Relaxed structures: Fd-3m MgAl2O4(100) on Fm-3m CaS(100)

1 cell of MgAl2O4(100) on 2 of CaS(100), with [01-1] along [001]; the film is strained by −0.3% and −0.3% in the plane and +0.4% along its normal. The learned potential PET-MAD placed the film on the substrate, for up to three pairs of terminations. DFT then relaxed up to 6 Å on each side of the interface, with the rest of the substrate held and the rest of the film rigid, and the same atoms of each slab alone.

The interface (18 Al, 14 Ca, 9 Mg, 36 O and 14 S atoms), relaxed in r2SCAN+rVV10:
91
Lattice="4.0193 4.0193 0 -4.0193 4.0193 0 0 0 51.2" pbc="T T F"
S -2.006 2.008 6.749
S -2.006 6.027 6.749
Ca -4.016 4.017 6.83
Ca 0.003 4.017 6.83
Ca -2.007 2.009 9.589
S -4.019 4.019 9.624
S 0 4.019 9.624
Ca -2.007 6.028 9.589
Ca 0 0 12.447
S -2.01 2.01 12.447
S 2.01 2.01 12.447
Ca 0 4.019 12.447
S 0 0 15.289
Ca -2.01 2.01 15.289
Ca 2.01 2.01 15.289
S 0 4.019 15.289
Ca 0 0 18.131
S -2.01 2.01 18.131
S 2.01 2.01 18.131
Ca 0 4.019 18.131
S 0.016 4.039 20.933
Ca -2.014 6.02 20.947
Ca -1.999 2.038 20.997
S 4.008 4.021 20.971
Ca 0.105 4.059 23.74
S -1.959 2.091 23.845
Ca 3.949 4.035 23.826
S 1.956 2.026 23.869
O -0.2 4.693 25.787
Al -1.881 4.869 25.934
O -3.452 4.098 25.981
Mg 0.938 5.976 26.64
O -2.012 5.091 27.738
Al 0.039 0.8 27.772
O 0.194 2.643 27.762
O 2.134 4.769 27.854
Al 1.958 2.9 28.083
O -0.13 6.94 28.05
Mg -0.868 3.88 28.796
O -0.067 0.766 29.753
O 2.135 3.051 29.875
Al 2.076 4.957 29.895
Al 0.058 6.921 29.904
O -2.042 2.822 29.983
O 0.168 5.021 30.01
Mg 1.022 1.872 30.917
O 1.971 5.039 31.809
O 0.169 6.831 31.808
Al -1.945 2.92 31.921
Al 0.065 4.93 31.921
O -0.039 3.029 32.034
O -1.84 4.822 32.034
Mg 3.079 3.925 32.931
O -1.837 3.025 33.831
O -0.044 4.826 33.831
Al 0.064 2.92 33.944
Al -1.946 4.93 33.944
O 0.172 1.015 34.055
O 1.966 2.816 34.056
Mg 1.069 5.934 34.956
O 0.169 2.812 35.853
O -2.049 5.039 35.854
Al 0.065 0.91 35.966
Al 2.074 2.92 35.967
O 2.179 4.822 36.079
O -0.039 7.048 36.079
Mg -0.941 3.925 36.977
O -0.043 0.807 37.876
O 2.182 3.025 37.877
Al 2.074 4.93 37.989
Al 0.064 6.939 37.989
O -2.053 2.816 38.102
O 0.172 5.034 38.101
Mg 1.024 1.956 38.992
O 1.971 5.033 39.913
O 0.162 6.832 39.891
Al -1.951 2.934 39.998
O -1.797 4.891 40.047
Al 0.095 4.93 40.015
O -0.058 3.06 40.165
Mg 2.979 3.813 41.043
O -1.929 3.124 41.837
Al -1.964 5.021 41.852
O 0.198 0.91 42.09
O -0.088 4.867 42.111
O 1.803 2.77 42.221
Al -0.064 2.921 42.181
Mg 1.167 6.17 43.29
Al -0.203 0.699 43.83
O -0.867 2.256 43.914
O 0.209 7.281 44.466

The strained slab of Fd-3m MgAl2O4(100) alone (18 Al, 9 Mg and 36 O atoms), relaxed in r2SCAN+rVV10:
63
Lattice="4.0193 4.0193 0 -4.0193 4.0193 0 0 0 33.6" pbc="T T F"
O -0.293 5.089 7.283
O -3.312 4.03 7.842
Al -1.756 4.689 7.904
Mg 0.825 6.045 8.445
O 0.216 2.654 9.528
Al 0.058 0.79 9.566
O 2.13 4.788 9.656
O -1.949 5.07 9.656
Al 1.981 2.908 9.9
O -0.142 6.961 9.913
Mg -0.831 3.835 10.697
O -0.077 0.794 11.587
O 2.115 3.072 11.706
Al 2.072 4.968 11.73
O -2.049 2.827 11.838
Al 0.049 6.941 11.752
O 0.168 5.035 11.861
Mg 1.026 1.878 12.76
O 1.97 5.047 13.655
O 0.168 6.84 13.654
Al -1.946 2.929 13.767
Al 0.064 4.938 13.767
O -0.04 3.038 13.88
O -1.841 4.831 13.88
Mg 3.078 3.933 14.777
O -1.838 3.034 15.678
O -0.044 4.835 15.677
Al 0.064 2.929 15.79
Al -1.946 4.938 15.79
O 0.171 1.024 15.902
O 1.965 2.825 15.902
Mg 1.068 5.943 16.802
O 0.168 2.821 17.7
O -2.05 5.047 17.7
Al 0.064 0.919 17.812
Al 2.073 2.929 17.813
O 2.178 4.831 17.925
O -0.04 7.057 17.925
Mg -0.941 3.933 18.823
O -0.044 0.815 19.722
O 2.181 3.033 19.723
Al 2.073 4.938 19.835
Al 0.064 6.948 19.835
O -2.054 2.825 19.948
O 0.171 5.043 19.947
Mg 1.023 1.965 20.838
O 0.161 6.841 21.737
Al -1.952 2.943 21.844
O 1.97 5.041 21.76
O -1.798 4.9 21.893
Al 0.094 4.939 21.861
O -0.058 3.069 22.011
Mg 2.979 3.821 22.89
O -1.93 3.133 23.683
Al -1.964 5.03 23.698
O 0.197 0.919 23.936
Al -0.064 2.929 24.027
O -0.089 4.876 23.957
O 1.802 2.778 24.067
Mg 1.166 6.178 25.137
Al -0.204 0.708 25.676
O -0.868 2.265 25.76
O 0.209 7.29 26.312
